Relaxed point defects in HfTa5C6 (C2/m)

Each is one defect in a periodic cell, named by the atoms that it adds and removes. Nearby atoms may have rearranged, and its site needn't be the most stable one. Unless it was free, the lattice is the bulk crystal's, which may come from another functional.

Cd in place of one Hf atom (C36CdHf5Ta30), relaxed in r2SCAN:
72
Lattice="3.6699 0 -10.3605 10.0776 -4.76 -5.1735 -20.1552 0 10.347" pbc="T T T"
C 1.852 -3.155 -9.046
C 7.336 -3.161 -9.042
C 4.619 -1.654 -9.003
C 1.77 0 -9.016
Ta 0.016 -3.174 -7.775
Ta 2.764 -1.578 -7.779
Ta 5.524 -3.219 -7.742
Ta -0.028 0 -7.738
C -1.836 -3.156 -6.505
C 3.663 -3.158 -6.489
C 0.913 -1.601 -6.496
C -1.827 0 -6.474
Ta -3.674 -3.19 -5.181
Ta 1.835 -3.162 -5.18
Ta 7.344 -3.19 -5.18
Ta -0.921 -1.595 -5.176
Ta 4.591 -1.595 -5.185
Hf -3.663 0 -5.19
Hf 1.835 0 -5.18
C 0.007 -3.158 -3.872
C 5.506 -3.156 -3.856
C -8.225 -1.605 -3.873
C -2.742 -1.599 -3.869
C 2.757 -1.601 -3.865
C -5.506 0 -3.886
C -0.018 0 -3.879
C -5.458 -3.106 -3.83
Ta -7.313 -3.182 -2.605
Ta -1.854 -3.219 -2.618
Ta 3.654 -3.174 -2.585
Ta -10.062 -1.586 -2.602
Ta 0.906 -1.578 -2.582
Ta -4.554 -1.541 -2.569
Ta -7.312 0 -2.582
Ta -1.82 0 -2.584
C -0.949 -1.654 -1.357
C -9.165 -3.159 -1.322
C -3.666 -3.161 -1.318
C 1.818 -3.155 -1.314
C -11.914 -1.604 -1.331
C -6.414 -1.602 -1.315
C -9.136 0 -1.308
C -3.628 0 -1.276
Ta -10.998 -3.165 -0.002
Ta -5.487 -3.165 -0.011
Ta 0 -3.177 0
Ta -13.752 -1.57 -0.007
Ta -8.243 -1.598 -0.007
Ta -2.734 -1.57 -0.006
Hf -10.99 0 -0.024
Hf -5.495 0 0.01
Cd 0 0 0
C -7.32 -3.159 1.309
C -10.071 -1.602 1.302
C -4.572 -1.604 1.318
C -12.857 0 1.262
C -7.349 0 1.294
Ta -9.172 -3.182 2.592
Ta -6.424 -1.586 2.588
Ta -11.932 -1.541 2.555
Ta -14.666 0 2.571
Ta -9.173 0 2.568
C -11.027 -3.106 3.816
C -13.743 -1.599 3.855
C -8.26 -1.605 3.859
C -16.467 0 3.865
C -10.979 0 3.872
Ta -10.078 -1.583 5.174
Hf -12.822 0 5.176
C -14.659 0 6.46
Ta -16.457 0 7.725
C -18.255 0 9.002

Cd in place of one Ta atom (C36CdHf6Ta29), relaxed in r2SCAN:
72
Lattice="3.6699 0 -10.3605 10.0776 -4.76 -5.1735 -20.1552 0 10.347" pbc="T T T"
Ta 10.095 -4.751 -12.947
C 8.264 -4.757 -11.662
Ta 6.415 -1.585 -10.367
Ta 9.15 -3.181 -10.346
C 1.826 -0.001 -9.058
C 4.593 -4.681 -8.994
C 1.854 -3.154 -9.042
C 7.331 -3.157 -9.048
C 4.595 -1.6 -9.04
Ta 0.014 -3.186 -7.776
Ta 2.767 -1.582 -7.754
Ta 5.53 -3.144 -7.738
C -1.837 -3.16 -6.508
C 3.665 -3.154 -6.485
C 0.914 -1.602 -6.497
Hf -0.92 -4.753 -5.179
Hf 4.59 -4.753 -5.181
Ta -3.661 -3.163 -5.173
Ta 1.835 -3.179 -5.18
Ta -0.917 -1.587 -5.198
Hf -3.687 -0.015 -5.192
C 0.004 -3.154 -3.875
C 5.506 -3.16 -3.852
C -2.764 -1.6 -3.901
C 2.756 -1.602 -3.864
C -0.02 0 -3.888
C -5.442 -3.228 -3.801
C -8.309 -1.613 -3.794
Ta -7.317 -3.179 -2.602
Ta 3.656 -3.186 -2.584
Ta -1.86 -3.144 -2.622
Ta -10.118 -1.581 -2.558
Ta -4.589 -1.574 -2.597
Ta 0.902 -1.582 -2.607
Ta -1.856 -0.052 -2.631
Ta -7.32 0 -2.592
C -0.923 -4.681 -1.367
C -9.169 -3.159 -1.316
C -3.661 -3.157 -1.312
C 1.816 -3.154 -1.318
C -11.937 -1.601 -1.312
C -6.418 -1.603 -1.318
C -0.925 -1.6 -1.321
C -9.142 0 -1.304
C -3.641 -0.002 -1.302
Hf -8.243 -4.756 -0.007
Ta -5.481 -3.181 -0.014
Ta 0 -3.159 0
Ta -8.243 -1.591 -0.007
Ta -2.745 -1.585 0.006
C -4.594 -4.757 1.302
C -7.316 -3.159 1.303
C -10.068 -1.603 1.304
C -4.548 -1.601 1.298
C -12.845 -0.002 1.288
C -7.343 0 1.291
Ta -6.368 -1.581 2.545
Ta -6.425 -4.751 2.586
Ta -9.168 -3.179 2.589
Ta -11.896 -1.574 2.583
Ta -14.629 -0.052 2.617
Ta -9.165 0 2.579
C -11.044 -3.228 3.788
C -8.176 -1.613 3.78
C -13.722 -1.6 3.887
C -16.465 0 3.875
Hf -10.078 -4.75 5.174
Ta -12.825 -3.163 5.16
Ta -15.568 -1.587 5.185
Cd -10.078 -1.595 5.174
Hf -12.798 -0.015 5.179
C -18.311 -0.001 9.044

Cd in place of one C atom (C35CdHf6Ta30), relaxed in r2SCAN:
72
Lattice="3.6699 0 -10.3605 10.0776 -4.76 -5.1735 -20.1552 0 10.347" pbc="T T T"
C 8.271 -4.759 -11.653
Hf 6.422 -4.745 -10.38
Ta 9.158 -3.178 -10.358
C 1.813 -3.107 -9.104
C 4.6 -1.598 -9.056
C 1.785 -0.054 -9.122
C 7.334 -3.152 -9.046
Ta 2.654 -4.543 -7.906
Ta 8.255 -4.739 -7.774
Ta 5.488 -3.187 -7.779
Ta 2.789 -1.586 -7.772
Ta -0.001 -3.167 -7.74
Ta -0.01 -0.029 -7.738
C 0.942 -4.757 -6.46
C 6.431 -4.759 -6.493
C -1.834 -3.155 -6.495
C 3.66 -3.158 -6.49
C 0.918 -1.602 -6.485
Hf -0.927 -4.744 -5.182
Ta -3.662 -3.177 -5.207
Ta 1.841 -3.172 -5.179
Ta -6.413 -1.587 -5.163
Ta -0.918 -1.579 -5.161
Ta 4.554 -1.589 -5.176
Hf 4.674 -4.602 -5.045
C -2.769 -4.759 -3.886
C 2.731 -4.752 -3.867
C -5.484 -3.162 -3.881
C 0.018 -3.152 -3.864
C -8.224 -1.604 -3.875
C -2.666 -1.597 -3.926
C 2.753 -1.6 -3.859
C -5.507 0 -3.895
C -0.005 -0.001 -3.881
C 5.53 -3.12 -3.822
Ta -7.452 -3.39 -2.767
Ta -4.351 -1.572 -2.754
Ta 0.915 -4.749 -2.571
Ta -1.824 -3.189 -2.595
Ta 3.641 -3.18 -2.564
Ta -10.052 -1.573 -2.599
Ta 0.931 -1.574 -2.609
C -0.895 -4.758 -1.301
C -6.391 -4.748 -1.306
C -9.166 -3.163 -1.313
C -3.668 -3.167 -1.327
C 1.821 -3.147 -1.311
C -11.919 -1.605 -1.311
Cd -6.434 -1.629 -1.328
C -0.919 -1.603 -1.335
Hf -8.226 -4.744 -0.008
Ta 0.015 -3.168 -0.026
Ta -13.742 -1.587 0.018
Ta -2.757 -1.596 0.008
Hf 0.014 -0.012 -0.034
Ta -5.378 -3.353 0.174
Ta -8.446 -1.575 0.193
C -7.317 -3.16 1.329
C -4.581 -1.604 1.317
C -10.142 -1.593 1.354
Ta -9.17 -3.189 2.599
Ta -11.895 -1.58 2.568
Ta -6.409 -1.582 2.58
Ta -14.668 0 2.575
C -13.758 -1.603 3.845
C -11.001 -3.155 3.857
C -8.255 -1.601 3.862
Ta -12.82 -3.158 5.109
Hf -12.814 -0.02 5.142
C -14.636 -0.059 6.521
Ta -16.504 -0.011 7.781
C -18.3 -0.008 9.05
